Relaxed surfaces of MoLuSc22Se24S24 (P1)

Miller indices refer to the conventional cell with roughly a = 11.6 Å, b = 10.3 Å, c = 14.0 Å, alpha = 71.0°, beta = 77.5°, gamma = 87.8°. A slab's termination, or an adsorbate's site, needn't be the most stable one. Unless it was free, the lattice is the bulk crystal's, which may come from another functional.

A (011) slab (2 Lu, 2 Mo, 48 S, 44 Sc and 48 Se atoms, net moment 6 μB), relaxed in r2SCAN with the first 72 atoms held:
144
Lattice="11.6552 0 0 2.6207 14.1513 0 0 0 32.1802" pbc="T T F"
S 10.436 3.259 12.192
S 2.618 3.295 12.31
S 6.463 3.278 12.294
S 3.945 10.369 12.349
S 7.825 10.367 12.359
S 11.724 10.375 12.356
Se 0.607 0.243 12.763
Se 8.349 0.244 12.771
Se 4.453 0.275 12.769
Se 5.767 7.347 12.78
Se 1.869 7.36 12.794
Se 9.672 7.44 12.81
Sc 4.581 4.792 13.018
Lu 8.484 4.816 13.002
Sc 12.362 4.77 13.021
Sc 5.907 11.862 13.045
Sc 9.799 11.846 13.057
Sc 13.687 11.857 13.062
Sc 10.337 1.596 14.314
Sc 2.558 1.622 14.399
Sc 6.439 1.617 14.391
Sc 3.885 8.692 14.425
Sc 7.772 8.721 14.448
Sc 11.656 8.729 14.435
Se 10.513 6.141 14.646
Se 2.716 6.121 14.655
Se 6.556 6.168 14.71
Se 4.035 13.214 14.681
Se 7.905 13.217 14.663
Se 11.801 13.217 14.692
S 0.616 3.106 15.077
S 4.527 3.112 15.095
S 8.44 3.072 15.085
S 1.987 10.202 15.145
S 5.84 10.197 15.135
S 9.746 10.225 15.164
S 2.805 1.178 17.03
S 6.702 1.17 17.017
S 10.616 1.186 17.025
S 4.153 8.211 17.037
S 8.06 8.213 17.039
S 11.935 8.183 17.017
Se 2.086 5.216 17.466
Se 5.953 5.207 17.473
Se 9.84 5.214 17.457
Se 7.247 12.327 17.492
Se 3.258 12.391 17.649
Se 11.238 12.374 17.612
Sc 0.914 2.699 17.722
Sc 4.783 2.655 17.72
Sc 8.662 2.678 17.705
Sc 6.143 9.694 17.724
Sc 2.217 9.68 17.754
Sc 10.054 9.708 17.767
Mo 13.181 13.866 19.033
Sc 4.094 6.566 19.117
Sc 7.975 6.554 19.113
Sc 11.859 6.552 19.114
Sc 5.343 13.664 19.114
Sc 9.247 13.67 19.104
Se 4.257 11.029 19.334
Se 8.101 11.066 19.333
Se 2.915 4.011 19.363
Se 6.802 4.004 19.36
Se 10.681 4.026 19.356
Se 11.932 10.896 19.359
S 4.702 1.007 19.805
S 0.797 1.071 19.821
S 8.611 1.064 19.769
S 2.169 8.032 19.825
S 6.059 8.045 19.816
S 9.935 8.016 19.824
S 10.153 5.573 7.543
S 2.369 5.554 7.619
S 6.268 5.553 7.612
S 3.755 12.625 7.631
S 7.665 12.61 7.641
S 11.556 12.592 7.617
Se 5.278 9.368 7.831
Se 9.199 9.397 7.823
Se 13.089 9.387 7.848
Se 3.982 2.324 7.87
Se 8.131 2.505 8.076
Se 11.788 2.455 8.107
Sc 4.313 6.81 8.523
Sc 12.103 6.837 8.519
Sc 8.189 6.87 8.477
Sc 5.713 13.869 8.534
Sc 9.645 13.857 8.564
Sc 13.469 13.864 8.587
Mo 10.125 4.01 9.463
Sc 2.334 3.789 9.599
Sc 6.294 3.862 9.628
Sc 11.557 10.846 9.609
Sc 3.784 10.861 9.607
Sc 7.668 10.872 9.593
Se 5.003 1.39 9.821
Se 6.216 8.482 9.849
Se 10.094 8.474 9.846
Se 1.122 1.273 9.945
Se 2.325 8.468 9.875
Se 8.818 1.187 9.968
S 4.294 5.235 10.439
S 8.231 5.338 10.411
S 12.014 5.275 10.437
S 5.706 12.275 10.45
S 9.592 12.253 10.454
S 13.475 12.257 10.465
S 13.393 13.188 21.542
S 4.33 6.112 21.696
S 8.204 6.132 21.707
S 12.104 6.13 21.705
S 5.591 13.192 21.66
S 9.451 13.212 21.663
Se 10.233 3.017 22.234
Se 3.763 9.955 22.228
Se 7.612 9.976 22.245
Se 11.499 9.966 22.224
Se 6.347 2.846 22.314
Se 2.429 2.877 22.279
Sc 1.015 0.45 22.5
Sc 4.873 0.47 22.512
Lu 8.808 0.565 22.533
Sc 10.145 7.55 22.547
Sc 6.245 7.552 22.547
Sc 2.383 7.54 22.553
Sc 13.362 11.601 23.492
Sc 4.323 4.525 23.614
Sc 8.209 4.573 23.643
Sc 12.087 4.558 23.621
Sc 5.594 11.603 23.584
Sc 9.486 11.618 23.574
Se 11.083 1.926 24.203
Se 8.535 9.035 24.248
Se 12.416 9.02 24.233
Se 3.351 1.946 24.281
Se 4.636 9.021 24.259
Se 7.251 2.067 24.394
S 2.39 5.794 24.526
S 6.244 5.819 24.522
S 10.157 5.823 24.548
S 11.45 12.823 24.491
S 3.629 12.869 24.451
S 7.533 12.878 24.484

A (011) slab (2 Lu, 2 Mo, 48 S, 44 Sc and 48 Se atoms, net moment 6 μB), relaxed in r2SCAN with the first 72 atoms held:
144
Lattice="11.6552 0 0 2.6207 14.1513 0 0 0 32.2695" pbc="T T F"
S 6.702 1.17 12.446
S 11.935 8.183 12.445
S 2.805 1.178 12.458
S 10.616 1.186 12.454
S 4.153 8.211 12.465
S 8.06 8.213 12.467
Se 2.086 5.216 12.895
Se 5.953 5.207 12.901
Se 9.84 5.214 12.886
Se 7.247 12.327 12.92
Se 11.238 12.374 13.04
Sc 4.783 2.655 13.148
Sc 8.662 2.678 13.133
Se 3.258 12.391 13.077
Sc 0.914 2.699 13.15
Sc 2.217 9.68 13.182
Sc 6.143 9.694 13.153
Sc 10.054 9.708 13.195
Sc 4.094 6.566 14.546
Sc 7.975 6.554 14.542
Sc 11.859 6.552 14.543
Sc 5.343 13.664 14.542
Sc 9.247 13.67 14.532
Mo 13.181 13.866 14.462
Se 2.915 4.011 14.791
Se 6.802 4.004 14.789
Se 10.681 4.026 14.784
Se 11.932 10.896 14.788
Se 4.257 11.029 14.762
Se 8.101 11.066 14.762
S 4.702 1.007 15.233
S 0.797 1.071 15.25
S 8.611 1.064 15.197
S 6.059 8.045 15.244
S 2.169 8.032 15.253
S 9.935 8.016 15.253
S 13.46 13.14 17.017
S 5.642 13.176 17.134
S 9.486 13.158 17.119
S 4.348 6.098 17.174
S 8.228 6.096 17.184
S 12.127 6.104 17.181
Se 2.272 3.089 17.619
Se 6.17 3.076 17.605
Se 10.075 3.169 17.635
Se 3.631 10.123 17.588
Se 11.373 10.124 17.596
Se 7.477 10.156 17.594
Sc 1.11 0.499 17.846
Sc 4.984 0.521 17.843
Lu 8.887 0.545 17.827
Sc 2.435 7.586 17.887
Sc 6.31 7.591 17.87
Sc 10.202 7.575 17.882
Sc 13.36 11.476 19.139
Sc 4.288 4.421 19.25
Sc 5.582 11.503 19.224
Sc 9.463 11.497 19.216
Sc 8.174 4.45 19.273
Sc 12.059 4.458 19.26
Se 3.119 1.85 19.48
Se 6.959 1.897 19.535
Se 10.916 1.87 19.471
Se 4.438 8.943 19.506
Se 8.308 8.946 19.488
Se 12.204 8.946 19.517
S 3.64 12.987 19.902
S 7.551 12.992 19.92
S 11.464 12.952 19.91
S 2.39 5.931 19.97
S 6.243 5.926 19.96
S 10.149 5.954 19.989
S 2.606 3.399 7.74
S 6.419 3.369 7.705
S 10.438 3.402 7.675
S 3.957 10.487 7.777
S 7.85 10.502 7.8
S 11.727 10.509 7.781
Se 5.491 7.224 7.949
Se 0.376 0.165 7.993
Se 4.23 0.191 8.026
Se 8.135 0.207 8.029
Se 1.647 7.275 8.014
Se 9.471 7.39 8.028
Sc 4.531 4.671 8.645
Lu 8.415 4.735 8.578
Sc 12.34 4.676 8.644
Sc 13.674 11.747 8.695
Sc 5.889 11.756 8.686
Sc 9.793 11.769 8.701
Sc 10.384 1.66 9.632
Sc 2.61 1.666 9.731
Sc 6.484 1.665 9.72
Sc 3.97 8.71 9.737
Sc 11.733 8.749 9.755
Sc 7.881 8.778 9.796
Se 2.557 6.306 10.007
Se 10.35 6.338 10.004
Se 6.409 6.384 9.996
Se 3.873 13.399 10.025
Se 7.761 13.393 10.03
Se 11.662 13.399 10.033
S 8.445 3.07 10.541
S 0.634 3.081 10.554
S 4.538 3.094 10.572
S 2.029 10.155 10.605
S 5.88 10.161 10.596
S 9.804 10.207 10.636
S 4.514 3.998 21.834
S 8.417 3.964 21.826
S 12.299 4.016 21.846
S 5.829 11.073 21.809
S 9.717 11.065 21.801
S 13.646 11.086 21.78
Se 2.629 0.764 22.381
Se 6.51 0.758 22.386
Se 10.402 0.776 22.374
Se 7.83 7.827 22.39
Se 11.737 7.814 22.402
Se 3.9 7.913 22.393
Sc 11.675 12.46 22.643
Sc 2.579 5.436 22.712
Sc 6.47 5.388 22.674
Sc 10.31 5.392 22.676
Sc 3.873 12.48 22.684
Sc 7.763 12.478 22.653
Mo 1.968 9.428 23.549
Sc 0.628 2.4 23.733
Sc 4.505 2.394 23.735
Sc 8.404 2.376 23.747
Sc 5.801 9.49 23.725
Sc 9.727 9.474 23.711
Se 4.841 6.865 24.345
Se 8.738 6.877 24.392
Se 12.74 7.037 24.447
Se 6.159 13.946 24.375
Se 10.068 13.944 24.369
Se 13.92 13.959 24.375
S 6.458 3.646 24.645
S 10.339 3.665 24.649
S 3.799 10.698 24.598
S 7.77 10.728 24.627
S 11.737 10.689 24.552
S 2.568 3.655 24.656

A (010) slab (2 Lu, 2 Mo, 48 S, 44 Sc and 48 Se atoms, net moment 6 μB), relaxed in r2SCAN with the first 72 atoms held:
144
Lattice="11.6552 0 0 3.0236 13.6351 0 0 0 32.6515" pbc="T T F"
S 8.611 0.082 12.427
S 0.797 0.123 12.46
S 4.702 0.066 12.492
S 2.39 6.898 12.532
S 6.243 6.888 12.528
S 10.149 6.928 12.529
Se 10.075 3.288 12.743
Se 2.272 3.219 12.786
Se 6.17 3.2 12.784
Se 7.649 10.056 12.767
Se 3.661 10.21 12.837
Se 11.641 10.172 12.822
Mo 13.584 12.232 12.824
Sc 8.174 5.345 13.048
Sc 12.059 5.342 13.032
Sc 5.746 12.142 13.022
Sc 9.65 12.139 13.01
Sc 4.288 5.308 13.05
Sc 1.11 1.498 14.736
Sc 4.984 1.512 14.718
Lu 8.887 1.518 14.69
Sc 2.619 8.318 14.781
Sc 6.546 8.308 14.75
Sc 10.457 8.347 14.771
Se 3.119 3.603 14.988
Se 10.916 3.611 14.968
Se 6.959 3.675 14.996
Se 4.66 10.384 14.997
Se 8.504 10.41 14.971
Se 12.335 10.305 15.107
S 13.863 13.467 15.176
S 6.045 13.574 15.236
S 9.889 13.551 15.238
S 12.338 6.725 15.279
S 4.556 6.759 15.274
S 8.463 6.762 15.274
S 1.019 1.71 17.372
S 4.93 1.726 17.381
S 8.843 1.69 17.402
S 10.338 8.538 17.429
S 2.572 8.551 17.417
S 6.462 8.554 17.402
Se 2.489 4.885 17.65
Se 10.243 4.877 17.645
Se 6.356 4.883 17.66
Se 4.034 11.675 17.669
Se 7.879 11.703 17.651
Se 11.776 11.681 17.674
Sc 10.74 0.09 17.86
Sc 2.961 0.167 17.903
Sc 6.842 0.158 17.902
Sc 4.497 7.001 17.915
Sc 8.378 6.99 17.921
Sc 12.262 6.988 17.923
Sc 1.317 3.237 19.569
Sc 5.186 3.204 19.598
Sc 9.065 3.21 19.571
Sc 2.838 10.043 19.634
Sc 6.713 10.035 19.618
Sc 10.605 10.031 19.638
Se 11.084 5.324 19.839
Se 3.318 5.319 19.854
Se 7.205 5.312 19.857
Se 4.841 12.142 19.872
Se 8.711 12.132 19.857
Se 12.607 12.152 19.878
S 7.105 1.644 20.112
S 3.208 1.658 20.115
S 11.019 1.661 20.107
S 4.751 8.473 20.143
S 12.53 8.482 20.143
S 8.631 8.478 20.151
S 3.825 11.773 7.643
S 11.609 11.767 7.638
Se 1.955 1.398 7.734
Se 9.701 1.387 7.724
S 2.406 4.976 7.669
S 6.29 4.962 7.676
S 10.17 4.98 7.678
S 7.718 11.78 7.653
Se 5.819 1.373 7.765
Se 3.528 8.225 7.784
Se 7.405 8.235 7.783
Se 11.308 8.236 7.802
Sc 4.336 3.633 8.435
Sc 8.231 3.633 8.443
Sc 12.112 3.645 8.428
Sc 5.767 10.44 8.406
Sc 9.65 10.433 8.402
Sc 13.533 10.407 8.394
Sc 3.927 13.402 9.692
Sc 7.8 13.374 9.74
Sc 11.667 13.397 9.695
Sc 2.462 6.568 9.76
Sc 6.341 6.56 9.755
Sc 10.229 6.573 9.771
Se 2.787 1.874 9.928
Se 6.681 1.87 9.94
Se 10.561 1.875 9.902
Se 4.363 8.663 9.98
Se 8.239 8.664 9.986
Se 12.138 8.671 10.005
S 5.831 11.893 10.429
S 9.739 11.879 10.423
S 13.624 11.906 10.4
S 4.385 5.068 10.461
S 8.274 5.076 10.466
S 12.164 5.081 10.454
S 1.192 3.549 22.121
S 8.975 3.518 22.127
S 5.068 3.506 22.178
S 6.645 10.331 22.229
S 2.8 10.36 22.196
S 10.511 10.379 22.208
Mo 10.945 2.057 22.604
Se 6.636 6.712 22.646
Se 8.098 13.571 22.597
Sc 12.497 8.877 22.739
Se 1.025 0.046 22.895
Sc 3.116 1.991 22.908
Sc 6.987 2.006 22.886
Se 2.682 6.709 22.905
Se 10.646 6.788 22.934
Sc 8.555 8.82 22.921
Sc 4.711 8.815 22.956
Se 9.153 0.095 23.073
Sc 5.159 4.949 24.21
Sc 1.147 4.733 24.288
Lu 9.119 4.817 24.344
Sc 2.71 11.624 24.344
Sc 6.805 11.764 24.275
Sc 10.692 11.608 24.385
Se 5.91 0.175 24.82
Se 2.241 0.36 24.929
S 11.005 3.087 24.866
Se 7.439 7.144 24.854
S 7.012 3.494 24.996
S 3.2 3.603 24.979
Se 3.768 7.212 24.959
S 12.551 10.012 24.958
S 8.684 10.315 25.044
S 4.782 10.468 25.002
Se 11.155 6.671 25.275
Se 12.547 13.419 25.405
